Relaxed structures from a DFT study of gaseous HfPh(OMe)3; name: trimethoxo(phenyl)hafnium

They can include metastable forms and fragments. An ion may have rearranged or come apart. Learned potentials proposed many of the starting structures.

The neutral form of HfPh(OMe)3 (9 C, 14 H, 1 Hf and 3 O atoms, singlet), relaxed in ωB97X-D3(BJ):
27
pbc="F F F"
Hf 0.859 0.063 -0.603
C -2.281 -0.184 0.085
C -3.428 -0.272 0.88
C -3.313 -0.254 2.271
C -2.051 -0.15 2.861
C -0.913 -0.063 2.054
C -0.994 -0.079 0.648
H -2.397 -0.199 -1.005
H -4.414 -0.354 0.414
H -4.208 -0.322 2.898
H -1.955 -0.137 3.951
H 0.065 0.019 2.546
C -0.08 0.04 -3.784
O 0.239 0.032 -2.425
H 0.267 0.972 -4.265
H -1.173 -0.031 -3.923
H 0.389 -0.813 -4.304
C 2.37 2.904 0.209
O 1.708 1.719 -0.113
H 3.397 2.698 0.56
H 1.833 3.44 1.01
H 2.433 3.57 -0.669
C 2.756 -2.555 0.15
O 1.937 -1.462 -0.136
H 3.739 -2.221 0.526
H 2.291 -3.194 0.92
H 2.922 -3.168 -0.753

The cation of HfPh(OMe)3 (9 C, 14 H, 1 Hf and 3 O atoms, charge +1, doublet), relaxed in ωB97X-D3(BJ):
27
pbc="F F F"
Hf 0.215 0.088 -0.107
C -2.424 1.031 -0.034
C -2.578 -0.378 -0.058
C -2.086 -1.157 0.997
C -1.439 -0.556 2.098
C -1.274 0.841 2.143
C -1.785 1.561 1.069
H -2.781 1.652 -0.861
H -3.059 -0.854 -0.917
H -2.186 -2.244 0.961
H -1.042 -1.178 2.905
H -0.753 1.327 2.973
C 0.054 0.095 -3.392
O -0.032 0.107 -1.984
H 0.666 0.942 -3.741
H -0.954 0.18 -3.829
H 0.513 -0.845 -3.735
C 2.339 2.515 0.548
O 1.356 1.521 0.362
H 3.248 2.069 0.979
H 1.96 3.29 1.232
H 2.59 2.982 -0.417
C 1.925 -2.641 0.569
O 1.08 -1.531 0.363
H 2.099 -3.166 -0.383
H 2.892 -2.311 0.979
H 1.456 -3.34 1.28

The anion of HfPh(OMe)3 (9 C, 14 H, 1 Hf and 3 O atoms, charge -1, doublet), relaxed in ωB97X-D3(BJ):
27
pbc="F F F"
Hf -0.226 1.064 0.804
C -0.415 -1.401 -1.371
C -0.083 -2.588 -2.035
C 0.997 -3.358 -1.593
C 1.733 -2.924 -0.486
C 1.386 -1.733 0.163
C 0.303 -0.927 -0.251
H -1.267 -0.815 -1.736
H -0.671 -2.917 -2.9
H 1.263 -4.289 -2.107
H 2.582 -3.518 -0.128
H 1.981 -1.412 1.027
C 1.59 0.326 3.476
O 1.08 0.685 2.247
H 1.921 -0.734 3.489
H 0.838 0.445 4.283
H 2.469 0.947 3.746
C -3.286 1 -0.451
O -1.935 1.146 -0.211
H -3.648 1.742 -1.193
H -3.885 1.136 0.473
H -3.524 -0.007 -0.852
C 0.146 3.646 -0.905
O 0.519 2.779 0.118
H 0.148 4.698 -0.553
H -0.868 3.423 -1.293
H 0.851 3.585 -1.76

The neutral form of HfPh(OMe)2 (8 C, 11 H, 1 Hf and 2 O atoms, doublet), relaxed in ωB97X-D3(BJ):
22
pbc="F F F"
Hf 0.117 0.303 -1.212
C -0.464 0.712 1.915
C -0.618 0.376 3.262
C -0.439 -0.947 3.673
C -0.107 -1.927 2.734
C 0.045 -1.578 1.39
C -0.128 -0.252 0.941
H -0.61 1.759 1.62
H -0.879 1.145 3.996
H -0.559 -1.216 4.727
H 0.033 -2.965 3.053
H 0.306 -2.368 0.674
C 0.999 -2.076 -3.349
O 0.624 -1.144 -2.378
H 0.108 -2.531 -3.815
H 1.602 -2.883 -2.897
H 1.6 -1.599 -4.143
C -0.331 3.481 -2.054
O -0.17 2.165 -1.609
H -1.34 3.628 -2.475
H 0.41 3.726 -2.835
H -0.199 4.19 -1.218

The cation of HfPh(OMe)2 (8 C, 11 H, 1 Hf and 2 O atoms, charge +1, singlet), relaxed in ωB97X-D3(BJ):
22
pbc="F F F"
Hf 0.19 1.042 0.698
C -0.926 -1.169 1.072
C -1.555 -2.401 1.297
C -1.55 -3.327 0.261
C -0.937 -3.024 -0.967
C -0.319 -1.794 -1.172
C -0.301 -0.838 -0.146
H -0.961 -0.461 1.949
H -2.031 -2.628 2.254
H -2.03 -4.299 0.403
H -0.949 -3.766 -1.77
H 0.154 -1.575 -2.133
C -1.158 3.444 -1.084
O -0.678 2.411 -0.235
H -1.776 4.138 -0.496
H -1.767 3.002 -1.886
H -0.309 3.989 -1.521
C 3.444 1.462 0.688
O 2.047 1.237 0.812
H 3.93 0.543 0.33
H 3.627 2.279 -0.025
H 3.855 1.734 1.671

The anion of HfPh(OMe)2 (8 C, 11 H, 1 Hf and 2 O atoms, charge -1, singlet), relaxed in ωB97X-D3(BJ):
22
pbc="F F F"
Hf -0.801 -0.316 1.134
C 1.886 0.391 -0.578
C 2.683 0.706 -1.685
C 2.1 0.842 -2.949
C 0.72 0.661 -3.089
C -0.06 0.347 -1.969
C 0.493 0.201 -0.68
H 2.369 0.289 0.403
H 3.764 0.848 -1.564
H 2.717 1.088 -3.82
H 0.253 0.766 -4.075
H -1.141 0.21 -2.106
C 0.949 -0.416 3.945
O 0.388 -0.327 2.686
H 0.841 -1.435 4.367
H 0.473 0.293 4.653
H 2.032 -0.18 3.917
C -3.966 -0.8 0.279
O -2.617 -0.561 0.454
H -4.256 -0.691 -0.785
H -4.241 -1.826 0.595
H -4.584 -0.091 0.866
